Relaxed structures from a DFT study of an adlayer of atomic Cl on Si-terminated Mo5Si3(110)

They can include metastable forms and reference structures, such as a clean host or a free molecule. Learned potentials proposed many of the starting structures, and made any amorphous part.

A slab (Cl7Mo30Si24), relaxed in rev-vdW-DF2 with the first 21 atoms held:
61
Lattice="10.0396 0 0 -0.743 10.012 0 0 0 22.5" pbc="T T F"
Si 9.141 0.834 6
Si 7.344 2.503 6
Si 5.547 4.172 6
Si 3.75 5.84 6
Si 1.953 7.509 6
Si 0.156 9.178 6
Mo 6.842 0.161 7.01
Mo 1.4 1.508 7.01
Mo 3.248 3.498 7.01
Mo 7.846 4.845 7.01
Mo -0.346 6.835 7.01
Mo 4.251 8.183 7.01
Si 4.121 0.834 7.129
Si 0.527 4.172 7.129
Si 6.973 7.509 7.129
Mo 8.93 2.409 8.058
Mo 5.758 2.597 8.058
Mo 5.335 5.746 8.058
Mo 2.164 5.935 8.058
Mo 1.741 9.083 8.058
Mo 8.61 9.272 8.058
Mo 5.016 0.004 9.388
Si 0.761 0.834 9.397
Si 7.493 0.862 9.397
Mo 3.226 1.666 9.406
Mo 1.415 3.346 9.394
Si 3.872 4.186 9.397
Si 7.222 4.157 9.397
Mo -0.361 4.996 9.395
Mo 7.868 6.677 9.407
Si 0.294 7.508 9.397
Si 3.6 7.481 9.396
Mo 6.078 8.339 9.388
Mo 5.761 2.568 10.766
Mo 5.332 5.774 10.764
Mo 1.769 9.082 10.765
Mo 8.581 9.273 10.765
Mo 8.956 2.438 10.875
Mo 2.138 5.905 10.874
Si 4.118 0.837 11.674
Si 0.527 4.172 11.672
Si 6.977 7.505 11.675
Mo 6.828 0.144 11.793
Mo 1.419 1.491 11.836
Mo 3.266 3.482 11.838
Mo 7.827 4.861 11.837
Mo -0.363 6.853 11.838
Mo 4.267 8.198 11.792
Si 5.547 4.172 12.7
Si 0.155 9.178 12.7
Si 9.114 0.766 12.875
Si 7.276 2.47 12.875
Si 3.816 5.872 12.875
Si 1.981 7.58 12.875
Cl 2.273 2.549 13.912
Cl 8.822 5.792 13.912
Cl 5.175 9.177 13.881
Cl 9.271 0.366 14.953
Cl 6.854 2.594 14.951
Cl 4.228 5.748 14.952
Cl 1.826 7.993 14.95

A slab (Cl7Mo30Si24), relaxed in rev-vdW-DF2 with the first 21 atoms held:
61
Lattice="10.0396 0 0 -0.743 10.012 0 0 0 22.5" pbc="T T F"
Si 9.141 0.834 6
Si 7.344 2.503 6
Si 5.547 4.172 6
Si 3.75 5.84 6
Si 1.953 7.509 6
Si 0.156 9.178 6
Mo 6.842 0.161 7.01
Mo 1.4 1.508 7.01
Mo 3.248 3.498 7.01
Mo 7.846 4.845 7.01
Mo -0.346 6.835 7.01
Mo 4.251 8.183 7.01
Si 4.121 0.834 7.129
Si 0.527 4.172 7.129
Si 6.973 7.509 7.129
Mo 8.93 2.409 8.058
Mo 5.758 2.597 8.058
Mo 5.335 5.746 8.058
Mo 2.164 5.935 8.058
Mo 1.741 9.083 8.058
Mo 8.61 9.272 8.058
Mo 5.024 0.012 9.402
Si 0.732 0.823 9.405
Si 7.511 0.845 9.405
Mo 3.218 1.656 9.402
Mo 1.407 3.335 9.39
Si 3.888 4.162 9.386
Si 7.217 4.159 9.397
Mo -0.362 5.003 9.399
Mo 7.861 6.677 9.398
Si 0.282 7.522 9.398
Si 3.612 7.518 9.387
Mo 6.092 8.346 9.39
Mo 5.739 2.578 10.773
Mo 5.323 5.782 10.756
Mo 2.176 5.899 10.755
Mo 1.761 9.102 10.773
Mo 8.946 2.431 10.854
Mo 8.594 9.25 10.855
Si 4.121 0.835 11.681
Si 0.524 4.185 11.669
Si 6.976 7.496 11.669
Mo 6.828 0.147 11.805
Mo 1.415 1.52 11.805
Mo 3.247 3.495 11.825
Mo 7.831 4.85 11.84
Mo -0.333 6.83 11.841
Mo 4.252 8.187 11.825
Si 5.535 4.199 12.708
Si 1.964 7.479 12.706
Si 9.141 0.836 12.891
Si 7.23 2.47 12.855
Si 3.75 5.841 12.895
Si 0.27 9.21 12.859
Cl 2.289 2.536 13.897
Cl 8.768 5.84 13.92
Cl 5.213 9.145 13.897
Cl 6.477 2.665 14.869
Cl 1.001 9.016 14.877
Cl 9.14 0.847 14.991
Cl 3.76 5.839 15.01

A slab (Cl9Mo30Si24), relaxed in rev-vdW-DF2 with the first 21 atoms held:
63
Lattice="10.0396 0 0 -0.743 10.012 0 0 0 22.5" pbc="T T F"
Si 9.141 0.834 6
Si 7.344 2.503 6
Si 5.547 4.172 6
Si 3.75 5.84 6
Si 1.953 7.509 6
Si 0.156 9.178 6
Mo 6.842 0.161 7.01
Mo 1.4 1.508 7.01
Mo 3.248 3.498 7.01
Mo 7.846 4.845 7.01
Mo -0.346 6.835 7.01
Mo 4.251 8.183 7.01
Si 4.121 0.834 7.129
Si 0.527 4.172 7.129
Si 6.973 7.509 7.129
Mo 8.93 2.409 8.058
Mo 5.758 2.597 8.058
Mo 5.335 5.746 8.058
Mo 2.164 5.935 8.058
Mo 1.741 9.083 8.058
Mo 8.61 9.272 8.058
Mo 9.667 5.007 9.346
Mo 5.006 0.013 9.392
Si 0.785 0.833 9.438
Si 7.494 0.841 9.382
Mo 3.226 1.666 9.403
Si 3.876 4.162 9.438
Si 7.218 4.169 9.381
Mo 7.86 6.684 9.404
Si 0.283 7.511 9.381
Si 3.621 7.482 9.382
Mo 6.07 8.347 9.387
Mo 1.409 3.353 9.505
Mo 8.942 2.435 10.794
Mo 5.815 2.563 10.752
Mo 5.345 5.775 10.765
Mo 2.139 5.921 10.794
Mo 1.78 9.03 10.752
Mo 8.581 9.26 10.765
Si 4.057 0.894 11.655
Si 0.404 4.286 11.682
Si 6.93 7.549 11.665
Mo 6.793 0.176 11.79
Mo 7.852 4.867 11.818
Mo -0.367 6.827 11.818
Mo 4.232 8.23 11.79
Mo 1.382 1.387 11.914
Mo 3.368 3.525 11.914
Si 9.067 0.673 12.838
Si 5.638 4.148 12.756
Si 3.905 5.926 12.838
Si 0.186 9.088 12.755
Si 7.439 2.491 12.868
Si 1.972 7.415 12.868
Cl 1.398 3.363 13.546
Cl 8.699 5.905 13.893
Cl 5.04 9.303 13.863
Cl 2.075 0.33 14.23
Cl 4.473 2.912 14.23
Cl 4.876 5.995 14.771
Cl 8.327 9.712 14.771
Cl 7.748 2.703 14.957
Cl 1.783 7.091 14.957

A slab (Cl9Mo30Si24), relaxed in rev-vdW-DF2 with the first 21 atoms held:
63
Lattice="10.0396 0 0 -0.743 10.012 0 0 0 22.5" pbc="T T F"
Si 9.141 0.834 6
Si 7.344 2.503 6
Si 5.547 4.172 6
Si 3.75 5.84 6
Si 1.953 7.509 6
Si 0.156 9.178 6
Mo 6.842 0.161 7.01
Mo 1.4 1.508 7.01
Mo 3.248 3.498 7.01
Mo 7.846 4.845 7.01
Mo -0.346 6.835 7.01
Mo 4.251 8.183 7.01
Si 4.121 0.834 7.129
Si 0.527 4.172 7.129
Si 6.973 7.509 7.129
Mo 8.93 2.409 8.058
Mo 5.758 2.597 8.058
Mo 5.335 5.746 8.058
Mo 2.164 5.935 8.058
Mo 1.741 9.083 8.058
Mo 8.61 9.272 8.058
Si 0.778 0.823 9.384
Si 7.449 0.837 9.416
Mo 3.24 1.669 9.402
Mo 1.427 3.345 9.384
Si 3.88 4.209 9.39
Si 7.208 4.172 9.376
Mo -0.358 4.997 9.386
Mo 7.876 6.674 9.359
Si 0.314 7.515 9.394
Si 3.613 7.482 9.381
Mo 4.24 10.006 9.449
Mo 6.1 8.324 9.453
Mo 8.939 2.43 10.737
Mo 5.735 2.62 10.766
Mo 5.375 5.734 10.835
Mo 2.146 5.944 10.803
Mo 1.752 9.136 10.815
Mo 8.618 9.23 10.752
Si 0.533 4.169 11.65
Si 7.077 7.431 11.683
Mo 4.222 8.048 11.746
Si 4.106 0.856 11.788
Mo 1.368 1.491 11.824
Mo 3.219 3.471 11.773
Mo 7.888 4.881 11.781
Mo -0.304 6.855 11.83
Mo 6.869 0.275 11.859
Si 9.131 0.849 12.742
Si 7.464 2.591 12.8
Si 5.539 4.147 12.852
Si 3.612 5.768 12.876
Si 1.988 7.684 12.905
Si 0.042 9.17 12.859
Cl 5.979 8.345 13.586
Cl 4.969 0.776 13.842
Cl 2.227 2.516 13.871
Cl 8.839 5.803 13.886
Cl 8.449 2.372 14.759
Cl 9.055 9.283 14.8
Cl 5.756 4.127 14.947
Cl 3.019 5.572 14.89
Cl 2.082 8.512 14.873

A slab (Cl9Mo30Si24), relaxed in rev-vdW-DF2 with the first 21 atoms held:
63
Lattice="10.0396 0 0 -0.743 10.012 0 0 0 22.5" pbc="T T F"
Si 9.141 0.834 6
Si 7.344 2.503 6
Si 5.547 4.172 6
Si 3.75 5.84 6
Si 1.953 7.509 6
Si 0.156 9.178 6
Mo 6.842 0.161 7.01
Mo 1.4 1.508 7.01
Mo 3.248 3.498 7.01
Mo 7.846 4.845 7.01
Mo -0.346 6.835 7.01
Mo 4.251 8.183 7.01
Si 4.121 0.834 7.129
Si 0.527 4.172 7.129
Si 6.973 7.509 7.129
Mo 8.93 2.409 8.058
Mo 5.758 2.597 8.058
Mo 5.335 5.746 8.058
Mo 2.164 5.935 8.058
Mo 1.741 9.083 8.058
Mo 8.61 9.272 8.058
Mo 5.006 0.013 9.404
Si 0.772 0.808 9.393
Si 7.494 0.84 9.393
Mo 3.225 1.667 9.393
Mo 1.412 3.35 9.404
Si 7.217 4.146 9.393
Si 3.899 4.176 9.393
Mo -0.37 5.004 9.393
Mo 7.857 6.687 9.404
Si 0.306 7.513 9.393
Si 3.623 7.483 9.393
Mo 6.076 8.341 9.392
Mo 8.951 2.417 10.799
Mo 5.752 2.576 10.799
Mo 5.356 5.754 10.798
Mo 2.158 5.913 10.8
Mo 1.762 9.091 10.799
Mo 8.603 9.25 10.799
Si 4.042 0.908 11.676
Si 0.448 4.245 11.677
Si 6.894 7.582 11.676
Mo 6.82 0.21 11.797
Mo 1.349 1.526 11.797
Mo 3.226 3.547 11.797
Mo 7.795 4.863 11.797
Mo -0.368 6.885 11.797
Mo 4.2 8.201 11.797
Si 9.115 0.632 12.897
Si 7.543 2.544 12.897
Si 5.52 3.969 12.897
Si 3.95 5.882 12.898
Si 1.927 7.307 12.897
Si 0.355 9.219 12.897
Cl 2.046 2.761 13.824
Cl 8.491 6.098 13.825
Cl 4.897 9.436 13.824
Cl 8.449 2.881 14.798
Cl 5.251 3.04 14.797
Cl 4.856 6.219 14.798
Cl 1.658 6.379 14.798
Cl 1.26 9.556 14.797
Cl 8.102 9.717 14.797

A slab (Cl9Mo30Si24), relaxed in rev-vdW-DF2 with the first 21 atoms held:
63
Lattice="10.0396 0 0 -0.743 10.012 0 0 0 22.5" pbc="T T F"
Si 9.141 0.834 6
Si 7.344 2.503 6
Si 5.547 4.172 6
Si 3.75 5.84 6
Si 1.953 7.509 6
Si 0.156 9.178 6
Mo 6.842 0.161 7.01
Mo 1.4 1.508 7.01
Mo 3.248 3.498 7.01
Mo 7.846 4.845 7.01
Mo -0.346 6.835 7.01
Mo 4.251 8.183 7.01
Si 4.121 0.834 7.129
Si 0.527 4.172 7.129
Si 6.973 7.509 7.129
Mo 8.93 2.409 8.058
Mo 5.758 2.597 8.058
Mo 5.335 5.746 8.058
Mo 2.164 5.935 8.058
Mo 1.741 9.083 8.058
Mo 8.61 9.272 8.058
Mo 5.017 0.02 9.384
Si 0.745 0.801 9.398
Si 7.493 0.845 9.392
Mo 3.216 1.655 9.366
Mo 1.412 3.33 9.366
Si 7.236 4.147 9.379
Si 3.887 4.186 9.38
Mo -0.351 5.005 9.384
Si 0.289 7.536 9.392
Si 3.599 7.523 9.379
Mo 7.858 6.689 9.47
Mo 6.089 8.331 9.47
Mo 8.953 2.398 10.809
Mo 5.73 2.611 10.753
Mo 5.405 5.821 10.769
Mo 2.179 5.907 10.754
Mo 1.729 9.106 10.812
Mo 8.556 9.214 10.862
Si 4.079 0.88 11.631
Si 0.575 4.132 11.631
Mo 6.804 0.175 11.775
Mo 1.437 1.548 11.777
Mo 3.276 3.528 11.807
Mo 7.843 4.782 11.79
Mo -0.33 6.797 11.774
Mo 4.19 8.177 11.789
Si 6.987 7.524 12.007
Si 7.209 2.465 12.842
Si 5.575 4.253 12.779
Si 3.83 5.875 12.78
Si 1.924 7.372 12.842
Si 9.124 0.884 12.858
Si 0.2 9.163 12.859
Cl 9.143 5.395 13.784
Cl 4.704 9.516 13.784
Cl 2.366 2.543 13.876
Cl 7.181 7.733 14.149
Cl 4.978 5.369 14.734
Cl 6.345 2.5 14.816
Cl 2.022 6.527 14.819
Cl 9.23 1.383 14.895
Cl 0.659 9.301 14.902

A slab (Cl10Mo30Si24), relaxed in rev-vdW-DF2 with the first 21 atoms held:
64
Lattice="10.0396 0 0 -0.743 10.012 0 0 0 22.5" pbc="T T F"
Si 9.141 0.834 6
Si 7.344 2.503 6
Si 5.547 4.172 6
Si 3.75 5.84 6
Si 1.953 7.509 6
Si 0.156 9.178 6
Mo 6.842 0.161 7.01
Mo 1.4 1.508 7.01
Mo 3.248 3.498 7.01
Mo 7.846 4.845 7.01
Mo -0.346 6.835 7.01
Mo 4.251 8.183 7.01
Si 4.121 0.834 7.129
Si 0.527 4.172 7.129
Si 6.973 7.509 7.129
Mo 8.93 2.409 8.058
Mo 5.758 2.597 8.058
Mo 5.335 5.746 8.058
Mo 2.164 5.935 8.058
Mo 1.741 9.083 8.058
Mo 8.61 9.272 8.058
Mo -0.37 5.005 9.337
Mo 5.004 0.015 9.379
Si 0.769 0.824 9.425
Si 7.485 0.857 9.379
Mo 3.221 1.67 9.381
Si 3.884 4.178 9.425
Si 7.221 4.171 9.371
Si 0.28 7.508 9.371
Si 3.604 7.491 9.379
Mo 1.409 3.353 9.458
Mo 7.853 6.691 9.471
Mo 6.078 8.339 9.452
Mo 5.803 2.597 10.744
Mo 1.745 9.039 10.744
Mo 8.958 2.414 10.813
Mo 5.368 5.829 10.784
Mo 2.161 5.906 10.813
Mo 8.529 9.234 10.784
Si 4.056 0.895 11.615
Si 0.459 4.235 11.645
Mo 6.768 0.211 11.776
Mo 7.867 4.842 11.781
Mo -0.341 6.815 11.781
Mo 4.195 8.253 11.776
Mo 1.415 1.395 11.855
Mo 3.363 3.492 11.855
Si 6.941 7.538 11.953
Si 5.632 4.189 12.738
Si 0.145 9.092 12.738
Si 9.058 0.709 12.837
Si 3.87 5.933 12.837
Si 7.404 2.508 12.862
Si 1.952 7.449 12.862
Cl 1.428 3.336 13.518
Cl 9.132 5.504 13.789
Cl 4.775 9.549 13.806
Cl 2.1 0.366 14.145
Cl 4.44 2.884 14.146
Cl 6.981 7.502 14.072
Cl 9.169 0.183 14.886
Cl 4.404 5.861 14.886
Cl 7.551 2.822 14.956
Cl 1.651 7.278 14.956

A slab (Cl10Mo30Si24), relaxed in rev-vdW-DF2 with the first 21 atoms held:
64
Lattice="10.0396 0 0 -0.743 10.012 0 0 0 22.5" pbc="T T F"
Si 9.141 0.834 6
Si 7.344 2.503 6
Si 5.547 4.172 6
Si 3.75 5.84 6
Si 1.953 7.509 6
Si 0.156 9.178 6
Mo 6.842 0.161 7.01
Mo 1.4 1.508 7.01
Mo 3.248 3.498 7.01
Mo 7.846 4.845 7.01
Mo -0.346 6.835 7.01
Mo 4.251 8.183 7.01
Si 4.121 0.834 7.129
Si 0.527 4.172 7.129
Si 6.973 7.509 7.129
Mo 8.93 2.409 8.058
Mo 5.758 2.597 8.058
Mo 5.335 5.746 8.058
Mo 2.164 5.935 8.058
Mo 1.741 9.083 8.058
Mo 8.61 9.272 8.058
Si 0.789 0.833 9.393
Si 7.487 0.828 9.412
Mo 3.212 1.662 9.373
Mo 1.413 3.361 9.363
Si 3.865 4.182 9.366
Si 7.233 4.154 9.356
Mo -0.349 5.006 9.354
Mo 7.885 6.674 9.368
Si 0.291 7.527 9.436
Si 3.603 7.516 9.413
Mo 4.993 0.009 9.48
Mo 6.096 8.325 9.46
Mo 5.745 2.589 10.724
Mo 5.353 5.733 10.722
Mo 8.669 9.281 10.746
Mo 8.95 2.437 10.781
Mo 2.142 5.947 10.805
Mo 1.713 9.092 10.883
Si 0.525 4.196 11.607
Si 3.992 0.983 11.69
Si 7.088 7.396 11.662
Mo 6.923 0.201 11.821
Mo 1.401 1.57 11.834
Mo 3.288 3.567 11.803
Mo 7.798 4.811 11.766
Mo 4.255 8.134 11.824
Mo -0.424 6.803 11.877
Si 5.559 4.162 12.741
Si 7.301 2.484 12.784
Si 3.854 5.862 12.81
Si 9.185 0.886 12.856
Si 1.983 7.418 12.879
Si 0.797 9.631 13.325
Cl 4.956 0.233 13.575
Cl 6.192 8.213 13.592
Cl 2.167 2.862 13.854
Cl 8.938 5.304 13.855
Cl 9.261 8.261 14.006
Cl 6.528 2.77 14.81
Cl 4.81 5.571 14.793
Cl 1.84 6.675 14.876
Cl 9.245 1.21 14.965
Cl 1.603 9.934 15.237

A slab (Cl10Mo30Si24), relaxed in rev-vdW-DF2 with the first 21 atoms held:
64
Lattice="10.0396 0 0 -0.743 10.012 0 0 0 22.5" pbc="T T F"
Si 9.141 0.834 6
Si 7.344 2.503 6
Si 5.547 4.172 6
Si 3.75 5.84 6
Si 1.953 7.509 6
Si 0.156 9.178 6
Mo 6.842 0.161 7.01
Mo 1.4 1.508 7.01
Mo 3.248 3.498 7.01
Mo 7.846 4.845 7.01
Mo -0.346 6.835 7.01
Mo 4.251 8.183 7.01
Si 4.121 0.834 7.129
Si 0.527 4.172 7.129
Si 6.973 7.509 7.129
Mo 8.93 2.409 8.058
Mo 5.758 2.597 8.058
Mo 5.335 5.746 8.058
Mo 2.164 5.935 8.058
Mo 1.741 9.083 8.058
Mo 8.61 9.272 8.058
Si 7.484 0.838 9.35
Mo 6.07 8.317 9.343
Si 0.773 0.808 9.38
Mo 3.243 1.663 9.377
Si 3.881 4.211 9.395
Si 7.21 4.185 9.376
Mo 7.855 6.681 9.368
Si 0.285 7.49 9.396
Si 3.594 7.483 9.449
Mo 4.274 10.001 9.378
Mo 1.429 3.354 9.463
Mo -0.345 4.997 9.478
Mo 8.99 2.443 10.74
Mo 5.773 2.589 10.721
Mo 1.734 9.036 10.733
Mo 5.313 5.782 10.835
Mo 8.557 9.262 10.786
Mo 2.123 5.904 10.947
Si 4.171 0.803 11.623
Si 6.927 7.531 11.599
Mo 6.849 0.215 11.728
Mo 1.444 1.434 11.766
Mo 3.273 3.434 11.78
Mo 7.75 4.802 11.803
Mo -0.389 6.855 11.823
Si 0.499 4.133 11.926
Mo 4.259 8.292 11.857
Si 7.391 2.5 12.727
Si 9.2 0.901 12.751
Si 5.507 4.019 12.845
Si 0.112 9.146 12.838
Si 3.814 5.798 12.891
Si 1.517 6.898 13.408
Cl 2.726 2.081 13.786
Cl 8.255 6.193 13.777
Cl 5.729 9.034 13.814
Cl 2.793 8.645 13.925
Cl 0.343 3.919 14.036
Cl 8.558 1.496 14.764
Cl 5.694 3.164 14.823
Cl 4.509 6.085 14.871
Cl -0.195 9.198 14.941
Cl 1.345 6.39 15.43

A slab (Cl11Mo30Si24), relaxed in rev-vdW-DF2 with the first 21 atoms held:
65
Lattice="10.0396 0 0 -0.743 10.012 0 0 0 22.5" pbc="T T F"
Si 9.141 0.834 6
Si 7.344 2.503 6
Si 5.547 4.172 6
Si 3.75 5.84 6
Si 1.953 7.509 6
Si 0.156 9.178 6
Mo 6.842 0.161 7.01
Mo 1.4 1.508 7.01
Mo 3.248 3.498 7.01
Mo 7.846 4.845 7.01
Mo -0.346 6.835 7.01
Mo 4.251 8.183 7.01
Si 4.121 0.834 7.129
Si 0.527 4.172 7.129
Si 6.973 7.509 7.129
Mo 8.93 2.409 8.058
Mo 5.758 2.597 8.058
Mo 5.335 5.746 8.058
Mo 2.164 5.935 8.058
Mo 1.741 9.083 8.058
Mo 8.61 9.272 8.058
Si 7.444 0.844 9.386
Si 0.811 0.9 9.434
Mo 3.241 1.693 9.356
Mo 1.429 3.384 9.449
Si 3.863 4.215 9.387
Si 7.192 4.152 9.393
Mo 9.662 4.987 9.423
Mo 7.863 6.68 9.386
Si 0.303 7.498 9.388
Si 3.621 7.47 9.427
Mo 6.066 8.325 9.389
Mo 4.984 0.001 9.463
Mo 8.636 9.306 10.626
Mo 8.961 2.401 10.741
Mo 5.709 2.523 10.79
Mo 5.346 5.707 10.783
Mo 1.737 9.136 10.761
Mo 2.133 5.958 10.855
Si 6.983 7.501 11.638
Si 3.97 0.889 11.685
Mo 7.007 0.082 11.763
Mo 3.262 3.492 11.789
Si 0.546 4.159 11.755
Mo 7.855 4.868 11.795
Mo -0.383 6.876 11.829
Mo 4.287 8.08 11.817
Mo 1.259 1.582 12.057
Si 7.479 2.432 12.678
Si -0.098 9.269 12.724
Si 5.61 4.093 12.839
Si 1.854 7.719 12.825
Si 3.533 5.713 13.013
Cl 5.143 0.006 13.472
Cl 7.416 9.288 13.85
Cl 2.848 2.251 13.916
Cl 8.742 5.844 13.889
Cl 5.01 7.065 14.07
Si 0.173 1.864 14.507
Cl 7.933 2.187 14.824
Cl 2.529 5.376 14.814
Cl 1.901 8.428 14.818
Cl 5.497 3.956 14.946
Cl 0.446 3.477 15.808
Cl 0.382 0.361 15.942

A slab (Cl11Mo30Si24), relaxed in rev-vdW-DF2 with the first 21 atoms held:
65
Lattice="10.0396 0 0 -0.743 10.012 0 0 0 22.5" pbc="T T F"
Si 9.141 0.834 6
Si 7.344 2.503 6
Si 5.547 4.172 6
Si 3.75 5.84 6
Si 1.953 7.509 6
Si 0.156 9.178 6
Mo 6.842 0.161 7.01
Mo 1.4 1.508 7.01
Mo 3.248 3.498 7.01
Mo 7.846 4.845 7.01
Mo -0.346 6.835 7.01
Mo 4.251 8.183 7.01
Si 4.121 0.834 7.129
Si 0.527 4.172 7.129
Si 6.973 7.509 7.129
Mo 8.93 2.409 8.058
Mo 5.758 2.597 8.058
Mo 5.335 5.746 8.058
Mo 2.164 5.935 8.058
Mo 1.741 9.083 8.058
Mo 8.61 9.272 8.058
Mo 3.247 1.692 9.322
Mo 5.003 0.01 9.38
Si 0.761 0.883 9.379
Si 7.455 0.872 9.391
Mo 1.431 3.376 9.433
Si 7.212 4.144 9.408
Si 3.866 4.221 9.397
Mo 9.665 4.992 9.428
Mo 7.846 6.672 9.405
Si 0.29 7.493 9.377
Si 3.616 7.463 9.392
Mo 6.065 8.324 9.421
Mo 1.744 9.098 10.73
Mo 8.564 9.29 10.665
Mo 8.943 2.385 10.831
Mo 5.805 2.561 10.837
Mo 5.337 5.729 10.797
Mo 2.144 5.968 10.885
Si 4.076 0.894 11.589
Mo 6.824 0.042 11.692
Si 0.554 4.163 11.719
Si 6.978 7.466 11.726
Mo 4.163 8.118 11.744
Mo 1.473 1.554 11.785
Mo 3.335 3.542 11.823
Mo 7.86 4.855 11.84
Mo -0.401 6.879 11.804
Si -0.031 9.325 12.659
Si 7.365 2.344 12.896
Si 5.583 4.184 12.898
Si 1.799 7.683 12.853
Si 3.107 5.483 13.304
Cl 4.242 9.96 13.446
Si 9.756 1.862 13.473
Cl 6.967 8.629 13.686
Cl 2.747 2.208 13.824
Cl 8.745 5.93 13.883
Cl 4.59 6.939 13.963
Cl 0.012 0.063 14.814
Cl 7.063 1.663 14.909
Cl 1.862 8.321 14.882
Cl 5.556 4.281 15.012
Cl -0.157 3.186 15.059
Cl 2.243 5.176 15.165

A slab (Cl11Mo30Si24), relaxed in rev-vdW-DF2 with the first 21 atoms held:
65
Lattice="10.0396 0 0 -0.743 10.012 0 0 0 22.5" pbc="T T F"
Si 9.141 0.834 6
Si 7.344 2.503 6
Si 5.547 4.172 6
Si 3.75 5.84 6
Si 1.953 7.509 6
Si 0.156 9.178 6
Mo 6.842 0.161 7.01
Mo 1.4 1.508 7.01
Mo 3.248 3.498 7.01
Mo 7.846 4.845 7.01
Mo -0.346 6.835 7.01
Mo 4.251 8.183 7.01
Si 4.121 0.834 7.129
Si 0.527 4.172 7.129
Si 6.973 7.509 7.129
Mo 8.93 2.409 8.058
Mo 5.758 2.597 8.058
Mo 5.335 5.746 8.058
Mo 2.164 5.935 8.058
Mo 1.741 9.083 8.058
Mo 8.61 9.272 8.058
Si 0.838 0.875 9.434
Si 7.455 0.857 9.387
Mo 3.269 1.676 9.449
Mo 1.448 3.357 9.355
Si 3.917 4.165 9.387
Si 7.181 4.164 9.427
Mo 7.853 6.665 9.388
Si 0.291 7.486 9.387
Si 3.608 7.48 9.393
Mo 6.08 8.336 9.386
Mo 4.259 10.004 9.424
Mo -0.368 4.971 9.462
Mo 8.642 9.301 10.626
Mo 1.732 9.114 10.741
Mo 8.982 2.409 10.761
Mo 5.296 5.752 10.782
Mo 2.093 5.88 10.79
Mo 5.785 2.567 10.857
Si 6.963 7.519 11.638
Si 0.594 4.024 11.684
Mo 6.887 0.127 11.829
Si 4.106 0.852 11.755
Mo 3.243 3.513 11.79
Mo 7.743 4.874 11.815
Mo -0.439 6.992 11.762
Mo 4.274 8.193 11.794
Mo 1.485 1.373 12.055
Si 9.251 0.592 12.723
Si 1.872 7.638 12.677
Si 7.56 2.422 12.824
Si 3.667 5.898 12.839
Si 5.433 3.939 13.02
Cl -0.372 5.128 13.472
Cl 8.709 8.077 13.849
Cl 2.036 3.005 13.916
Cl 5.179 9.152 13.889
Cl 6.673 5.515 14.066
Si 1.843 0.31 14.51
Cl 8.266 2.517 14.817
Cl 5.175 2.916 14.822
Cl 1.591 8.073 14.821
Cl 3.539 5.777 14.946
Cl 3.429 0.699 15.814
Cl 0.325 0.401 15.941

A slab (Cl11Mo30Si24), relaxed in rev-vdW-DF2 with the first 21 atoms held:
65
Lattice="10.0396 0 0 -0.743 10.012 0 0 0 22.5" pbc="T T F"
Si 9.141 0.834 6
Si 7.344 2.503 6
Si 5.547 4.172 6
Si 3.75 5.84 6
Si 1.953 7.509 6
Si 0.156 9.178 6
Mo 6.842 0.161 7.01
Mo 1.4 1.508 7.01
Mo 3.248 3.498 7.01
Mo 7.846 4.845 7.01
Mo -0.346 6.835 7.01
Mo 4.251 8.183 7.01
Si 4.121 0.834 7.129
Si 0.527 4.172 7.129
Si 6.973 7.509 7.129
Mo 8.93 2.409 8.058
Mo 5.758 2.597 8.058
Mo 5.335 5.746 8.058
Mo 2.164 5.935 8.058
Mo 1.741 9.083 8.058
Mo 8.61 9.272 8.058
Si 0.838 0.876 9.434
Si 7.455 0.858 9.388
Mo 3.269 1.676 9.449
Mo 1.448 3.358 9.356
Si 3.918 4.165 9.387
Si 7.181 4.165 9.427
Mo 7.853 6.666 9.389
Si 0.291 7.486 9.387
Si 3.608 7.48 9.393
Mo 6.08 8.336 9.386
Mo 4.259 10.004 9.423
Mo -0.368 4.971 9.463
Mo 8.642 9.301 10.625
Mo 1.732 9.115 10.741
Mo 8.982 2.409 10.761
Mo 5.296 5.753 10.783
Mo 2.094 5.88 10.79
Mo 5.784 2.568 10.856
Si 6.964 7.519 11.639
Si 0.593 4.026 11.685
Mo 6.887 0.127 11.829
Si 4.107 0.852 11.755
Mo 3.242 3.512 11.789
Mo 7.741 4.875 11.816
Mo -0.437 6.992 11.763
Mo 4.274 8.194 11.795
Mo 1.485 1.373 12.056
Si 9.252 0.592 12.723
Si 1.873 7.638 12.677
Si 7.56 2.422 12.825
Si 3.667 5.897 12.839
Si 5.434 3.943 13.017
Cl -0.374 5.129 13.472
Cl 8.713 8.08 13.85
Cl 2.035 3.006 13.916
Cl 5.18 9.153 13.889
Cl 6.673 5.517 14.069
Si 1.843 0.31 14.509
Cl 8.265 2.519 14.817
Cl 5.174 2.917 14.818
Cl 1.595 8.074 14.823
Cl 3.538 5.776 14.946
Cl 3.429 0.704 15.812
Cl 0.327 0.403 15.942
